Relaxed crystal structures

Nb5VGa2 (P-4m2), relaxed in r2SCAN:
{"group": "P-4m2", "cell": {"a": 5.106, "c": 5.151}, "sites": [["V", "1a", 0, 0, 0], ["Nb", "1d", 0, 0, 0.5], ["Nb", "4k", 0.2475, 0.5, 0.2522], ["Ga", "2g", 0, 0.5, 0.7516]]}

NbV2 (Fd-3m), relaxed in PBEsol:
{"group": "Fd-3m", "origin": 2, "cell": {"a": 7.071}, "sites": [["Nb", "8a", 0.125, 0.125, 0.125], ["V", "16d", 0.5, 0.5, 0.5]]}

TaNbV4 (F-43m), relaxed in r2SCAN:
{"group": "F-43m", "cell": {"a": 7.114}, "sites": [["Nb", "4a", 0, 0, 0], ["Ta", "4c", 0.25, 0.25, 0.25], ["V", "16e", 0.6249, 0.6249, 0.6249]]}

HfNbV4 (F-43m), relaxed in r2SCAN:
{"group": "F-43m", "cell": {"a": 7.208}, "sites": [["Nb", "4a", 0, 0, 0], ["Hf", "4c", 0.25, 0.25, 0.25], ["V", "16e", 0.6248, 0.6248, 0.6248]]}

NbV2 (P63/mmc), relaxed in r2SCAN:
{"group": "P6_3/mmc", "cell": {"a": 5.093, "c": 8.053}, "sites": [["Nb", "4f", "1/3", "2/3", 0.0616], ["V", "2a", 0, 0, 0], ["V", "6h", 0.8307, 0.6614, 0.25]]}

Nb9V (R-3m), relaxed in r2SCAN:
{"group": "R-3m", "cell": {"a": 4.598, "c": 28.992}, "sites": [["V", "3a", 0, 0, 0], ["Nb", "6c", 0, 0, 0.0979], ["Nb", "6c", 0, 0, 0.2001], ["Nb", "6c", 0, 0, 0.3013], ["Nb", "6c", 0, 0, 0.3985], ["Nb", "3b", 0, 0, 0.5]]}

Nb4V3 (P6/mmm), relaxed in PBEsol:
{"group": "P6/mmm", "cell": {"a": 4.919, "c": 5.283}, "sites": [["V", "3f", 0.5, 0, 0], ["Nb", "2e", 0, 0, 0.2598], ["Nb", "2d", "1/3", "2/3", 0.5]]}

HfNbV3Mo (R3m), relaxed in r2SCAN:
{"group": "R3m", "cell": {"a": 5.195, "c": 12.341}, "sites": [["Mo", "3a", 0, 0, 0], ["V", "9b", 0.5001, 0.4999, 0.4998], ["Hf", "3a", 0, 0, 0.3757], ["Nb", "3a", 0, 0, 0.6253]]}

NbVTcRu (F-43m), relaxed in PBEsol:
{"group": "F-43m", "cell": {"a": 6.135}, "sites": [["Nb", "4a", 0, 0, 0], ["V", "4b", 0.5, 0.5, 0.5], ["Tc", "4c", 0.25, 0.25, 0.25], ["Ru", "4d", 0.75, 0.75, 0.75]]}

ZrNbV3Mo (R3m), relaxed in r2SCAN:
{"group": "R3m", "cell": {"a": 5.225, "c": 12.366}, "sites": [["Mo", "3a", 0, 0, 0], ["V", "9b", 0.5, 0.5, 0.4999], ["Zr", "3a", 0, 0, 0.376], ["Nb", "3a", 0, 0, 0.6257]]}

Nb2V3Al (R-3m), relaxed in PBEsol:
{"group": "R-3m", "cell": {"a": 4.867, "c": 13.048}, "sites": [["Al", "3a", 0, 0, 0], ["V", "9d", 0.5, 0, 0.5], ["Nb", "6c", 0, 0, 0.3747]]}

ZrNb3V7Mo (R3m), relaxed in r2SCAN:
{"group": "R3m", "cell": {"a": 5.131, "c": 24.695}, "sites": [["Mo", "3a", 0, 0, 0], ["V", "3a", 0, 0, 0.5005], ["V", "9b", 0.4991, 0.5009, 0.2481], ["V", "9b", 0.5005, 0.4995, 0.7525], ["Zr", "3a", 0, 0, 0.6881], ["Nb", "3a", 0, 0, 0.311], ["Nb", "3a", 0, 0, 0.1876], ["Nb", "3a", 0, 0, 0.8141]]}

HfNb3V7Mo (R3m), relaxed in r2SCAN:
{"group": "R3m", "cell": {"a": 5.121, "c": 24.645}, "sites": [["Mo", "3a", 0, 0, 0], ["V", "3a", 0, 0, 0.5004], ["V", "9b", 0.4987, 0.5013, 0.2486], ["V", "9b", 0.5009, 0.4991, 0.7519], ["Hf", "3a", 0, 0, 0.688], ["Nb", "3a", 0, 0, 0.3114], ["Nb", "3a", 0, 0, 0.1876], ["Nb", "3a", 0, 0, 0.8136]]}

TiNbV3Mo (R3m), relaxed in PBEsol:
{"group": "R3m", "cell": {"a": 5.06, "c": 12.186}, "sites": [["Mo", "3a", 0, 0, 0], ["V", "9b", 0.5001, 0.4999, 0.4997], ["Ti", "3a", 0, 0, 0.3753], ["Nb", "3a", 0, 0, 0.6243]]}

TiNb3V7Mo (R3m), relaxed in r2SCAN:
{"group": "R3m", "cell": {"a": 5.081, "c": 24.499}, "sites": [["Mo", "3a", 0, 0, 0], ["V", "3a", 0, 0, 0.4999], ["V", "9b", 0.4979, 0.5021, 0.2498], ["V", "9b", 0.5018, 0.4982, 0.75], ["Ti", "3a", 0, 0, 0.6877], ["Nb", "3a", 0, 0, 0.3121], ["Nb", "3a", 0, 0, 0.1873], ["Nb", "3a", 0, 0, 0.8123]]}

TiNb3V7Mo (P3m1), relaxed in r2SCAN:
{"group": "P3m1", "cell": {"a": 5.131, "c": 8.006}, "sites": [["Mo", "1a", 0, 0, 0], ["V", "1a", 0, 0, 0.4992], ["V", "3d", 0.8289, 0.1711, 0.251], ["V", "3d", 0.171, 0.829, 0.7482], ["Ti", "1b", "1/3", "2/3", 0.0628], ["Nb", "1b", "1/3", "2/3", 0.4381], ["Nb", "1c", "2/3", "1/3", 0.5612], ["Nb", "1c", "2/3", "1/3", 0.9384]]}

TiNb3V7Mo (Cm), relaxed in r2SCAN:
{"group": "Cm", "cell": {"a": 8.783, "b": 5.122, "c": 8.121, "beta": 90.03}, "sites": [["Mo", "2a", 0.83, 0, 0.25], ["V", "4b", 0.0843, 0.2527, 0.2504], ["V", "2a", 0.1694, 0, 0.7524], ["V", "4b", 0.9154, 0.2544, 0.7526], ["V", "2a", 0.0008, 0, -0.0026], ["V", "2a", 0.0012, 0, 0.5056], ["Nb", "2a", 0.333, 0, 0.0593], ["Nb", "2a", 0.3331, 0, 0.4426], ["Nb", "2a", 0.6659, 0, 0.5658], ["Ti", "2a", 0.6658, 0, 0.9369]]}
